Relaxed structures: Sb3Mo on amorphous HfSiO4

The learned potential PET-MAD made the oxide and the electrode by melting and quenching. DFT then relaxed the atoms toward forces of 0.1 eV/Å.

A periodic stack of oxide and electrode (Hf19Mo12O76Sb35Si19), relaxed in r2SCAN:
161
Lattice="10.5 0 0 0 10.5 0 0 0 27.1685" pbc="T T T"
O 7.467 5.266 0.175
O 3.484 8.24 0.238
Si 3.185 9.84 0.239
Si 6.724 6.718 0.251
O 5.492 3.64 0.356
Si 7.121 3.698 0.391
Si 3.913 3.993 0.392
O 3.455 5.547 0.635
O 0.375 6.067 0.8
O 7.74 7.81 0.827
O 7.03 0.088 0.946
Si 0.114 10.279 0.857
O 1.782 10.271 1.019
O 4.283 0.151 1.115
Si 3.921 7.006 1.248
O 5.515 6.781 1.346
O 10.425 1.177 1.656
O 7.85 3.195 1.73
O 9.913 9.123 1.688
O 3.351 3.216 1.756
Si 5.692 0.266 1.911
O 0.718 3.341 2.212
Hf 8.038 9.068 2.306
Hf 0.62 5.328 2.587
Hf 1.762 1.495 2.693
O 3.24 7.34 2.655
O 5.675 1.59 2.8
Hf 9.327 2.546 2.82
O 5.918 9.483 2.905
O 8.51 0.474 3.333
Si 3.508 3.817 3.294
O 2.465 5.034 3.524
O 2.125 10.313 3.646
O 9.589 4.454 3.72
O 0.221 6.905 3.736
O 5.019 4.129 3.75
O 3.149 2.427 4.074
O 7.773 8.117 4.066
O 0.413 1.764 4.216
O 5.341 6.921 4.44
Hf 3.313 6.836 4.627
Hf 5.227 1.94 4.709
O 8.264 2.558 4.699
Si 8.205 0.915 4.871
Hf 5.705 9.028 4.969
O 4.317 0.272 5.298
O 6.725 0.453 5.269
Si 0.25 7.102 5.334
Hf 5.649 5.134 5.513
Hf 2.52 9.876 5.46
Si 7.991 7.504 5.578
O 1.634 7.919 5.567
Hf 9.283 4.299 5.691
O 7.748 5.849 5.67
O 3.953 8.441 5.743
Si 0.207 1.48 5.836
O 9.371 0.517 5.913
O 3.766 5.402 5.888
O 5.881 3.235 6.029
O 0.178 5.638 6.024
O 9.501 7.913 5.97
O 6.863 8.285 6.411
O 1.438 0.668 6.461
O 10.43 2.91 6.494
Sb 7.962 2.96 8.646
Sb 5.177 5.601 8.608
Sb 5.427 1.392 8.989
Sb 3.339 3.369 8.974
Sb 8.796 7.149 9.414
Sb 1.541 0.517 9.496
Sb 9.131 0.644 9.635
Sb 1.223 8.159 9.652
Sb 4.292 8.028 9.799
Sb 0.185 4.651 10.298
Sb 6.577 4.739 10.942
Sb 7.096 8.287 11.439
Mo 8.751 3.032 11.552
Sb 6.531 1.141 11.736
Sb 2.946 3.953 11.817
Mo 8.784 5.886 11.883
Sb 0.48 1.394 12.11
Sb 3.941 6.604 12.348
Sb 0.324 7.723 12.424
Mo 0.408 3.963 13.096
Mo 6.994 3.588 13.362
Mo 6.435 6.229 13.379
Mo 8.425 8.072 13.832
Sb 2.515 9.974 13.902
Mo 10.314 10.052 14.021
Sb 4.803 1.842 14.052
Sb 7.74 0.198 14.301
Sb 1.806 6.223 14.362
Mo 9.613 2.221 14.494
Sb 8.932 5.162 14.602
Sb 5.684 8.432 14.77
Sb 1.963 2.73 15.093
Sb 5.405 4.952 15.55
Mo 7.059 2.553 15.757
Mo 0.882 0.368 15.993
Sb 10.193 8.036 16.043
Mo 7.546 7.051 16.163
Mo 5.84 0.243 16.272
Sb 3.367 9.147 16.726
Sb 9.291 1.748 17.323
Sb 7.697 4.603 17.668
Sb 7.72 9.378 17.777
Sb 5.086 2.283 18.009
Sb 2.011 2.591 17.968
Sb 5.52 6.522 18.026
Sb 1.587 10.336 18.677
Sb 5.073 10.083 18.94
O 9.877 4.266 20.15
O 9.658 6.947 20.704
O 0.027 1.371 20.93
O 2.422 2.589 20.919
Si 9.08 5.412 20.961
O 7.501 5.275 21.154
Hf 0.565 3.226 21.366
O 8.159 0.563 21.837
O 4.382 4.031 21.894
Si 9.654 1.012 22.233
Si 10.329 7 22.212
O 6.562 2.619 22.27
Si 3.26 2.972 22.254
O 1.401 7.232 22.41
Hf 6.201 4.558 22.512
O 9.946 5.366 22.453
Si 6.964 1.162 22.764
O 5.781 0.095 22.889
O 9.698 2.596 22.878
O 1.93 3.761 22.985
O 9.478 7.979 23.161
O 10.304 0.045 23.314
O 3.626 1.831 23.363
O 6.978 7.498 23.633
O 2.419 9.659 23.603
O 5.035 5.795 23.75
Hf 2.433 7.639 24.047
Hf 4.234 0.037 24.13
O 7.484 4.484 24.076
O 7.742 1.449 24.24
Si 8.363 7.96 24.346
O 4.435 8.258 24.288
Si 5.62 7.114 24.432
Hf 8.78 3.286 24.644
Hf 0.939 10.426 24.89
Hf 1.7 3.699 24.979
O 1.917 5.864 25.024
O 0.92 1.909 25.087
O 8.048 9.352 25.09
O 8.928 6.92 25.448
O 1.032 8.241 25.37
O 10.323 4.4 25.468
O 5.555 0.334 25.639
O 2.934 10.418 25.932
Hf 7.392 0.432 26.013
O 6.003 7.031 26.008
Hf 0.21 6.414 26.065
O 3.155 3.434 26.283
O 7.77 2.691 26.413
O 10.115 10.425 26.515

A periodic stack of oxide and electrode (Hf19Mo12O76Sb35Si19), relaxed in r2SCAN:
161
Lattice="10.5 0 0 0 10.5 0 0 0 27.0172" pbc="T T T"
O 3.906 10.088 0.06
O 5.665 6.234 0.207
O 8.966 8.012 0.182
O 9.186 0.464 0.433
O 6.194 8.784 0.399
Si 5.378 10.147 0.728
O 1.7 8.382 0.813
O 4.076 4.187 0.89
Hf 2.268 10.494 1.211
Si 5.744 7.449 1.287
O 9.072 5.783 1.364
O 2.052 5.972 1.376
O 2.791 1.82 1.631
O 0.331 3.57 1.604
O 6.502 3.522 1.692
Hf 2.233 3.735 1.895
O 4.294 7.746 1.894
Si 9.394 0.566 2.056
O 5.377 0.057 2.254
O 6.925 7.255 2.331
O 0.511 0.346 2.451
Hf 9.15 3.947 2.544
O 8.875 1.966 2.639
Hf 8.771 7.788 2.551
O 8.658 9.727 2.587
Hf 2.414 7.444 2.74
O 2.702 9.511 3.014
Si 5.973 3.982 3.172
O 5.149 5.396 3.2
O 0.419 7.673 3.291
O 2.306 3.821 3.816
O 5.144 2.821 3.901
O 7.38 4.269 3.998
Hf 4.84 9.743 4.013
O 10.012 4.787 4.072
O 3.135 6.566 4.329
Hf 1.482 0.164 4.382
Si 4.754 6.374 4.494
O 8.773 7.726 4.532
O 5.278 7.905 4.527
Si 10.348 7.885 4.864
O 3.404 0.387 4.954
O 1.029 1.907 5.03
O 5.973 0.252 5.135
Si 1.954 3.233 5.309
O 0.439 9.309 5.346
Hf 4.935 1.891 5.632
Si 10.3 5.142 5.646
O 5.413 5.615 5.756
O 0.319 6.684 5.814
O 3.272 2.889 6.145
Hf 7.051 4.552 6.051
O 1.023 4.241 6.174
O 6.448 2.821 6.509
O 8.942 4.93 6.486
Sb 3.244 8.986 7.779
Sb 6.985 8.795 8.675
Sb 5.039 0.474 8.825
Sb 6.39 4.882 9.058
Sb 9.444 2.656 9.267
Sb 9.144 6.64 9.834
Sb 1.737 10.053 9.945
Sb 3.869 5.902 10.082
Mo 4.457 8.591 10.202
Sb 1.475 3.359 10.287
Sb 9.157 10.386 10.332
Mo 6.492 7.041 10.782
Mo 8.157 4.314 11.066
Sb 3.818 2.19 11.278
Sb 6.971 1.913 11.527
Mo 5.56 4.338 11.707
Sb 1.857 7.661 11.865
Mo 9.781 2.135 12.149
Mo 3.318 10.187 12.182
Sb 9.068 7.925 12.398
Sb 5.851 9.316 12.535
Sb 10.338 4.863 12.671
Mo 4.377 6.988 12.733
Mo 8.348 0.009 13.076
Mo 1.539 2.6 13.145
Sb 6.853 6.074 13.349
Sb 3.527 4.464 13.519
Sb 0.713 0.102 13.666
Mo 7.907 3.489 13.693
Mo 2.883 8.695 14.29
Sb 3.633 0.934 14.648
Sb 6.623 1.388 14.848
Mo 9.11 6.058 14.899
Sb 10.141 3.249 15.227
Sb 8.435 8.797 15.425
Sb 4.071 6.424 15.525
Sb 1.078 7.016 15.459
Sb 6.954 4.694 16.118
Sb 2.961 9.254 17.026
Sb 10.462 10.048 17.117
Sb 6.36 9.15 17.408
Sb 9.254 5.653 17.644
Sb 6.761 1.535 17.707
Sb 9.542 2.119 17.956
Sb 1.705 6.718 18.252
Sb 7.703 7.469 19.296
Sb 10.331 8.6 19.536
O 2.094 2.006 20.368
O 4.723 2.968 20.407
O 4.17 0.332 20.54
Si 3.646 1.836 20.735
O 3.166 8.304 20.656
O 7.416 2.518 21.336
O 1.913 5.88 21.483
Si 3.093 6.986 21.531
O 4.585 6.333 21.626
O 9.941 1.512 21.777
Hf 1.26 1.718 22.144
Hf 5.747 3.026 22.098
Hf 3.665 9.678 22.069
O 8.014 9.872 22.388
O 3.6 1.876 22.483
O 1.68 10.242 22.599
Hf 8.24 1.315 22.655
O 6.558 4.97 22.821
Si 1.232 5.22 22.813
O 5.524 9.201 22.758
O 1.472 3.631 22.874
Si 5.107 5.694 23.018
O 10.21 5.684 22.962
O 2.862 7.742 23.015
O 4.285 4.282 23.083
O 7.57 7.342 23.237
Si 7.06 8.862 23.196
O 6.146 1.502 23.398
Hf 8.397 5.562 23.706
O 8.543 3.431 23.854
O 2.192 5.576 24.121
O 3.611 10.032 24.234
O 1.47 1.635 24.347
O 4.683 6.64 24.272
Hf 3.191 3.23 24.413
Si 3.046 6.951 24.516
Hf 1.557 9.928 24.633
Hf 5.325 0.28 24.76
O 8.498 1.078 24.786
O 6.976 9.399 24.798
O 10.175 9.406 24.91
Si 8.602 2.631 25.274
O 2.106 8.027 25.35
O 4.364 1.938 25.392
O 4.836 4.315 25.619
O 8.531 5.838 25.628
Si 1.009 2.142 25.885
O 10.049 2.785 25.979
Hf 8.652 9.726 26.044
O 2.073 3.321 26.138
O 7.388 3.116 26.193
O 3.19 6.293 26.259
O 0.402 6.362 26.444
O 1.285 0.629 26.488
O 6.138 0.763 26.778
Si 4.415 5.33 26.811
Si 9.346 6.432 26.899
Hf 5.652 2.831 26.994
Si 1.784 6.982 27.009

A periodic stack of oxide and electrode (Hf19Mo12O76Sb35Si19), relaxed in r2SCAN:
161
Lattice="10.5 0 0 0 10.5 0 0 0 27.7992" pbc="T T T"
O 9.105 3.817 0.089
Hf 1.586 9.521 0.132
O 3.702 10.176 0.117
Si 8.698 9.152 0.358
O 1.794 3.555 0.501
O 8.382 0.236 0.62
O 5.424 7.957 0.618
Hf 7.344 4.422 0.694
O 1.176 0.773 0.803
O 4.21 2.041 1.143
Hf 10.442 4.714 1.144
O 2.51 8.076 1.489
O 6.971 2.376 1.624
O 8.388 8.315 1.696
Si 7.425 0.787 1.793
Hf 4.525 9.174 1.849
Hf 2.074 2.107 1.885
O 8.593 5.389 2.007
O 6.072 10.419 1.998
O 5.685 4.749 2.081
O 0.369 6.638 2.27
O 0.313 3.193 2.507
O 3.086 0.048 2.655
Hf 5.262 2.812 2.847
Si 1.568 7.628 2.754
Hf 8.961 7.1 3.095
O 8.338 0.706 3.171
O 0.914 9.099 3.201
O 3.297 3.184 3.307
O 4.554 7.956 3.467
Hf 5.384 6.025 3.72
Si 1.953 10.264 3.786
O 1.392 1.311 3.867
O 7.108 6.826 3.93
O 2.193 6.926 4.096
O 5.348 1.451 4.225
Hf 10.012 2.421 4.248
O 8.231 3.2 4.399
O 8.616 8.767 4.369
O 5.824 4.169 4.564
Si 8.519 10.372 4.591
O 9.801 6.236 4.868
O 2.564 9.743 5.143
O 9.726 0.689 5.238
Hf 2.642 2.908 5.221
O 0.684 3.495 5.398
Si 7.118 3.665 5.479
O 5.221 6.787 5.617
Hf 3.582 8.083 5.566
Hf 6.81 8.209 5.593
O 7.207 10.303 5.554
O 2.951 4.72 5.748
Hf 1.299 5.826 5.836
Hf 5.404 0.926 6.122
O 5.083 9.302 6.243
O 7.845 4.871 6.284
Si 8.988 6.024 6.323
O 3.637 1.76 6.416
O 6.609 2.501 6.448
O 2.28 7.234 6.735
O 8.148 7.361 6.713
O 10.288 5.684 7.21
Sb 5.739 4.826 8.893
Sb 8.185 2.724 9.156
Sb 5.589 0.961 9.537
Sb 6.613 7.534 9.557
Sb 3.099 4.904 9.662
Sb 9.814 5.146 10.052
Sb 2.736 1.954 10.182
Sb 9.914 0.904 10.281
Sb 0.183 7.938 10.383
Sb 4.145 8.765 10.571
Mo 4.958 3.27 11.218
Mo 5.109 5.979 11.544
Mo 7.343 1.667 11.619
Mo 8.282 6.936 11.616
Sb 7.409 4.375 12.092
Sb 8.275 9.657 12.065
Sb 0.583 3.586 12.291
Sb 2.413 6.695 12.314
Sb 1.523 9.849 12.52
Sb 5.123 0.944 13.018
Mo 2.598 1.969 12.994
Mo 10.145 1.2 13.065
Sb 6.357 7.617 13.504
Mo 3.934 8.849 13.472
Sb 4.249 4.29 13.598
Sb 9.992 6.55 13.569
Sb 8.098 2.651 14.31
Mo 1.693 4.936 14.408
Mo 1.346 8.009 14.689
Sb 9.62 9.766 14.921
Mo 1.787 0.328 15.122
Mo 0.49 2.695 15.119
Mo 3.618 2.437 15.411
Sb 3.679 6.899 15.474
Sb 4.452 10.372 15.762
Sb 6.963 5.958 15.911
Sb 10.438 5.763 16.432
Sb 5.999 3.211 16.637
Sb 2.652 4.422 17.073
Sb 8.188 0.378 17.168
Sb 1.345 8.9 17.225
Sb 1.806 1.666 17.645
Sb 9.611 2.845 17.612
Sb 7.073 7.289 18.394
Sb 5.188 9.44 18.41
Sb 3.238 7.448 18.775
Sb 9.436 9.027 18.886
O 0.335 5.031 20.814
O 8.372 4.239 21.237
O 8.613 6.883 21.237
O 7.271 9.733 21.209
O 2.841 3.642 21.27
Si 9.394 5.467 21.49
O 5.185 0.973 21.806
Si 1.59 4.562 21.783
O 5.867 3.812 21.907
O 7.659 1.832 21.969
Si 6.731 0.496 22.061
Si 7.418 3.415 22.234
Hf 4.345 2.733 22.309
O 2.154 5.958 22.4
Hf 7.703 8.201 22.442
O 0.937 3.671 22.997
O 9.703 5.535 23.059
O 6.027 7.46 23.156
O 1.944 8.513 23.169
Si 2.111 6.977 23.643
O 7 10.316 23.579
O 7.724 3.773 23.8
O 1.976 1.47 23.865
O 9.024 7.932 23.902
O 3.364 3.65 23.992
O 5.403 2.225 24.176
Si 1.814 3.047 24.184
Si 9.709 6.516 24.32
O 3.607 6.841 24.339
Hf 2.356 10.068 24.295
Si 5.221 6.918 24.447
O 0.824 6.651 24.648
O 4.257 9.98 24.556
O 5.84 5.368 24.683
Hf 5.787 0.496 25.024
Si 7.378 4.7 25.079
O 8.612 5.736 25.322
Hf 4.681 3.64 25.607
O 1.327 3.497 25.65
O 5.636 7.713 25.786
O 1.709 9.626 25.997
O 6.728 3.776 26.299
O 3.875 1.974 26.377
O 3.426 4.787 26.588
Si 1.88 4.418 26.902
O 5.932 0.729 27.015
O 7.66 8.619 27.019
Si 6.421 7.574 27.22
O 0.856 5.575 27.349
O 6.933 6.079 27.504
Si 4.458 1.086 27.618
O 10.233 8.912 27.79
